Relaxed structures from a DFT study of the (10-16)[1-210] symmetric tilt grain boundary in hcp Os

They can include metastable forms and reference structures, such as a clean host or a free molecule. Learned potentials proposed many of the starting structures, and made any amorphous part.

One form of the boundary (Os72), relaxed in r2SCAN:
72
Lattice="2.738 0 0 0 14.8678 0 0 0 25.4435" pbc="T T T"
Os 0.685 3.038 0.213
Os 0.685 11.238 0.434
Os 2.054 5.269 0.943
Os 2.054 13.456 1.122
Os 0.685 7.561 1.649
Os 0.685 0.912 1.734
Os 2.054 9.862 2.273
Os 2.054 3.115 2.581
Os 0.685 12.174 3.009
Os 0.685 5.409 3.179
Os 2.054 14.381 3.532
Os 2.054 7.736 3.954
Os 0.685 1.711 4.341
Os 0.685 9.945 4.478
Os 2.054 4.008 5.057
Os 0.685 13.688 5.631
Os 0.685 6.254 5.682
Os 2.054 11.442 6.256
Os 0.685 2.511 6.834
Os 0.685 9.145 6.971
Os 2.054 0.302 7.359
Os 2.054 6.947 7.781
Os 0.685 12.843 8.134
Os 0.685 4.74 8.303
Os 2.054 10.549 8.731
Os 2.054 2.428 9.04
Os 0.685 8.346 9.579
Os 0.685 0.127 9.664
Os 2.054 6.022 10.191
Os 2.054 12.703 10.37
Os 0.685 3.804 10.879
Os 0.685 10.472 11.1
Os 2.054 1.49 11.505
Os 2.054 8.177 11.811
Os 0.685 14.125 12.223
Os 0.685 5.944 12.53
Os 2.054 11.83 12.934
Os 2.054 3.63 13.155
Os 0.685 9.599 13.664
Os 0.685 1.412 13.843
Os 2.054 7.307 14.37
Os 2.054 13.956 14.456
Os 0.685 5.006 14.995
Os 0.685 11.753 15.303
Os 2.054 2.694 15.731
Os 2.054 9.458 15.901
Os 0.685 0.487 16.254
Os 0.685 7.132 16.675
Os 2.054 13.157 17.063
Os 2.054 4.923 17.2
Os 0.685 10.86 17.779
Os 2.054 1.179 18.353
Os 2.054 8.613 18.403
Os 0.685 3.426 18.978
Os 2.054 12.357 19.556
Os 2.054 5.723 19.693
Os 0.685 14.565 20.081
Os 0.685 7.921 20.502
Os 2.054 2.025 20.856
Os 2.054 10.128 21.025
Os 0.685 4.319 21.453
Os 0.685 12.44 21.761
Os 2.054 6.522 22.3
Os 2.054 14.741 22.386
Os 0.685 8.845 22.913
Os 0.685 2.165 23.092
Os 2.054 11.064 23.601
Os 2.054 4.396 23.822
Os 0.685 13.378 24.227
Os 0.685 6.691 24.533
Os 2.054 0.743 24.945
Os 2.054 8.924 25.251

One form of the boundary (Os70), relaxed in r2SCAN:
70
Lattice="2.738 0 0 0 14.8678 0 0 0 24.6855" pbc="T T T"
Os 0 6.323 0.061
Os 1.369 0.365 0.435
Os 1.369 8.572 0.659
Os 0 2.646 1.135
Os 0 10.855 1.33
Os 1.369 4.904 1.839
Os 1.369 13.098 2.003
Os 0 7.183 2.607
Os 0 0.505 2.733
Os 1.369 9.456 3.146
Os 1.369 2.765 3.44
Os 0 11.746 3.885
Os 0 5.004 4.122
Os 1.369 13.99 4.509
Os 1.369 7.344 4.879
Os 0 1.4 5.268
Os 0 9.676 5.435
Os 1.369 3.641 5.979
Os 1.369 11.832 6.162
Os 0 5.732 6.584
Os 0 14.173 6.767
Os 1.369 1.442 7.543
Os 1.369 9.532 7.658
Os 0 7.463 8.347
Os 1.369 13.129 8.719
Os 1.369 5.015 8.767
Os 0 11.008 9.385
Os 0 2.719 9.527
Os 1.369 0.536 10.21
Os 1.369 8.696 10.169
Os 0 6.387 10.681
Os 0 13.136 10.97
Os 1.369 4.164 11.371
Os 1.369 10.852 11.649
Os 0 1.878 12.015
Os 0 8.545 12.404
Os 1.369 14.503 12.778
Os 1.369 6.296 13.002
Os 0 12.222 13.477
Os 0 4.013 13.672
Os 1.369 9.964 14.182
Os 1.369 1.77 14.346
Os 0 7.685 14.95
Os 0 14.363 15.076
Os 1.369 5.412 15.489
Os 1.369 12.103 15.783
Os 0 3.122 16.228
Os 0 9.864 16.464
Os 1.369 0.878 16.852
Os 1.369 7.524 17.222
Os 0 13.468 17.611
Os 0 5.192 17.778
Os 1.369 11.227 18.322
Os 1.369 3.036 18.504
Os 0 9.136 18.927
Os 0 0.695 19.109
Os 1.369 13.426 19.886
Os 1.369 5.336 20.001
Os 0 7.405 20.69
Os 1.369 1.739 21.062
Os 1.369 9.853 21.11
Os 0 3.86 21.727
Os 0 12.148 21.87
Os 1.369 6.172 22.512
Os 1.369 14.332 22.553
Os 0 8.48 23.024
Os 0 1.732 23.313
Os 1.369 10.704 23.713
Os 1.369 4.016 23.991
Os 0 12.99 24.358

One form of the boundary (Os74), relaxed in r2SCAN:
74
Lattice="2.738 0 0 0 14.8678 0 0 0 26.0351" pbc="T T T"
Os 0.685 8.005 0.049
Os 2.054 2.101 0.438
Os 2.054 10.259 0.774
Os 0.685 4.359 1.2
Os 0.685 12.568 1.378
Os 2.054 6.646 1.892
Os 2.054 14.827 2.074
Os 0.685 8.931 2.592
Os 0.685 2.207 2.703
Os 2.054 11.145 3.288
Os 2.054 4.504 3.519
Os 0.685 13.369 3.911
Os 0.685 6.666 4.13
Os 2.054 0.838 4.544
Os 0.685 9.916 5.189
Os 0.685 2.995 5.26
Os 2.054 12.177 5.894
Os 2.054 7.861 6.03
Os 0.685 14.293 6.356
Os 0.685 5.573 6.655
Os 2.054 3.477 7.419
Os 2.054 10.066 7.507
Os 0.685 1.269 8.072
Os 0.685 7.835 8.275
Os 2.054 13.771 8.577
Os 2.054 5.592 8.932
Os 0.685 11.553 9.299
Os 0.685 3.363 9.721
Os 2.054 9.246 10.044
Os 2.054 1.06 10.276
Os 0.685 7.002 10.792
Os 0.685 13.659 10.952
Os 2.054 4.734 11.476
Os 2.054 11.394 11.613
Os 0.685 2.45 12.16
Os 0.685 9.146 12.386
Os 2.054 0.167 12.794
Os 2.054 6.863 13.066
Os 0.685 12.767 13.456
Os 0.685 4.609 13.792
Os 2.054 10.509 14.218
Os 2.054 2.3 14.396
Os 0.685 8.222 14.91
Os 0.685 0.041 15.092
Os 2.054 5.937 15.61
Os 2.054 12.66 15.721
Os 0.685 3.723 16.305
Os 0.685 10.364 16.536
Os 2.054 1.499 16.928
Os 2.054 8.202 17.148
Os 0.685 14.03 17.562
Os 2.054 4.952 18.207
Os 2.054 11.873 18.277
Os 0.685 2.691 18.912
Os 0.685 7.007 19.048
Os 2.054 0.575 19.373
Os 2.054 9.295 19.672
Os 0.685 11.391 20.437
Os 0.685 4.802 20.525
Os 2.054 13.599 21.09
Os 2.054 7.033 21.293
Os 0.685 1.097 21.594
Os 0.685 9.275 21.95
Os 2.054 3.315 22.316
Os 2.054 11.504 22.739
Os 0.685 5.622 23.062
Os 0.685 13.808 23.293
Os 2.054 7.866 23.81
Os 2.054 1.208 23.97
Os 0.685 10.133 24.493
Os 0.685 3.474 24.631
Os 2.054 12.418 25.177
Os 2.054 5.722 25.403
Os 0.685 14.701 25.811

The cleaved cell (Os72), relaxed in r2SCAN:
72
Lattice="2.738 0 0 0 14.8678 0 0 0 38.4435" pbc="T T F"
Os 0.686 6.96 7.05
Os 0.686 13.625 7.248
Os 2.055 4.825 7.675
Os 2.055 11.479 7.898
Os 0.686 2.54 8.341
Os 0.686 9.204 8.509
Os 2.055 0.287 8.869
Os 2.055 6.923 9.215
Os 0.686 12.814 9.647
Os 0.686 4.644 9.9
Os 2.055 10.551 10.333
Os 2.055 2.378 10.551
Os 0.686 8.303 11.027
Os 0.686 0.107 11.208
Os 2.055 6.02 11.718
Os 2.055 12.693 11.92
Os 0.686 3.758 12.412
Os 0.686 10.433 12.643
Os 2.055 1.472 13.042
Os 2.055 8.162 13.333
Os 0.686 14.103 13.766
Os 0.686 5.917 14.048
Os 2.055 11.811 14.473
Os 2.055 3.605 14.696
Os 0.686 9.572 15.184
Os 0.686 1.388 15.375
Os 2.055 7.284 15.885
Os 2.055 13.934 15.998
Os 0.686 4.977 16.522
Os 0.686 11.72 16.828
Os 2.055 2.672 17.271
Os 2.055 9.433 17.421
Os 0.686 0.455 17.785
Os 0.686 7.1 18.169
Os 2.055 13.128 18.592
Os 2.055 4.9 18.732
Os 0.686 10.814 19.315
Os 2.055 1.158 19.888
Os 2.055 8.57 19.92
Os 0.686 3.391 20.517
Os 2.055 12.348 21.075
Os 2.055 5.702 21.214
Os 0.686 14.553 21.626
Os 0.686 7.904 22.013
Os 2.055 2.013 22.387
Os 2.055 10.121 22.539
Os 0.686 4.304 22.989
Os 0.686 12.431 23.283
Os 2.055 6.504 23.816
Os 2.055 14.732 23.92
Os 0.686 8.829 24.422
Os 0.686 2.143 24.631
Os 2.055 11.056 25.106
Os 2.055 4.373 25.364
Os 0.686 13.357 25.765
Os 0.686 6.666 26.044
Os 2.055 0.734 26.487
Os 2.055 8.924 26.747
Os 0.686 3.014 27.21
Os 0.686 11.217 27.403
Os 2.055 5.279 27.893
Os 2.055 13.456 28.091
Os 0.686 7.546 28.558
Os 0.686 0.855 28.767
Os 2.055 9.836 29.238
Os 2.055 3.187 29.552
Os 0.686 12.114 29.921
Os 0.686 5.44 30.102
Os 2.055 14.393 30.518
Os 2.055 7.733 30.782
Os 0.686 1.66 31.174
Os 0.686 9.874 31.393

The cleaved cell (Os72), relaxed in r2SCAN:
72
Lattice="2.738 0 0 0 14.8678 0 0 0 38.4435" pbc="T T F"
Os 0.686 13.667 6.599
Os 2.055 11.517 7.222
Os 0.686 2.512 7.72
Os 0.686 9.229 7.913
Os 2.055 0.343 8.198
Os 2.055 6.983 8.59
Os 0.686 12.838 8.99
Os 0.686 4.733 9.164
Os 2.055 10.593 9.664
Os 2.055 2.443 9.882
Os 0.686 8.325 10.354
Os 0.686 0.151 10.54
Os 2.055 6.047 11.015
Os 2.055 12.738 11.252
Os 0.686 3.817 11.707
Os 0.686 10.464 11.954
Os 2.055 1.512 12.36
Os 2.055 8.188 12.645
Os 0.686 14.144 13.089
Os 0.686 5.953 13.354
Os 2.055 11.844 13.803
Os 2.055 3.647 13.992
Os 0.686 9.605 14.512
Os 0.686 1.431 14.685
Os 2.055 7.318 15.215
Os 2.055 13.97 15.316
Os 0.686 5.021 15.838
Os 0.686 11.764 16.152
Os 2.055 2.71 16.574
Os 2.055 9.467 16.749
Os 0.686 0.497 17.093
Os 0.686 7.135 17.51
Os 2.055 13.176 17.925
Os 2.055 4.929 18.044
Os 0.686 10.851 18.614
Os 2.055 1.167 19.2
Os 2.055 8.62 19.245
Os 0.686 3.401 19.821
Os 2.055 12.345 20.404
Os 2.055 5.718 20.527
Os 0.686 14.545 20.932
Os 0.686 7.91 21.345
Os 2.055 2.013 21.692
Os 2.055 10.12 21.873
Os 0.686 4.303 22.292
Os 0.686 12.429 22.609
Os 2.055 6.514 23.127
Os 2.055 14.728 23.228
Os 0.686 8.838 23.757
Os 0.686 2.144 23.93
Os 2.055 11.054 24.454
Os 2.055 4.384 24.639
Os 0.686 13.36 25.09
Os 0.686 6.682 25.354
Os 2.055 0.727 25.798
Os 2.055 8.917 26.083
Os 0.686 3.002 26.488
Os 0.686 11.222 26.737
Os 2.055 5.275 27.191
Os 2.055 13.452 27.428
Os 0.686 7.556 27.903
Os 0.686 0.862 28.088
Os 2.055 9.846 28.562
Os 2.055 3.129 28.778
Os 0.686 12.137 29.28
Os 0.686 5.374 29.453
Os 2.055 14.387 29.853
Os 2.055 7.747 30.246
Os 0.686 1.764 30.529
Os 0.686 9.915 30.724
Os 2.055 4.052 31.22
Os 0.686 6.202 31.845
